Relaxed structures from a DFT study of gaseous CrOBr; name: bromooxochromium

They can include metastable forms and fragments. An ion may have rearranged or come apart. Learned potentials proposed many of the starting structures.

The neutral form of CrOBr (1 Br, 1 Cr and 1 O atoms, quartet), relaxed in ωB97X-D3(BJ):
3
pbc="F F F"
Cr -0.413 0.105 -0.297
O -0.936 -1.376 -0.347
Br 1.35 1.27 0.644

The cation of CrOBr (1 Br, 1 Cr and 1 O atoms, charge +1, triplet), relaxed in ωB97X-D3(BJ):
3
pbc="F F F"
Cr -0.501 0.164 -0.314
O -0.777 -1.309 -0.242
Br 1.277 1.145 0.557

The anion of CrOBr (1 Br, 1 Cr and 1 O atoms, charge -1, quintet), relaxed in ωB97X-D3(BJ):
3
pbc="F F F"
Cr 0.01 -0.307 0.421
O 1.075 -1.46 -0.096
Br -1.085 1.768 -0.325
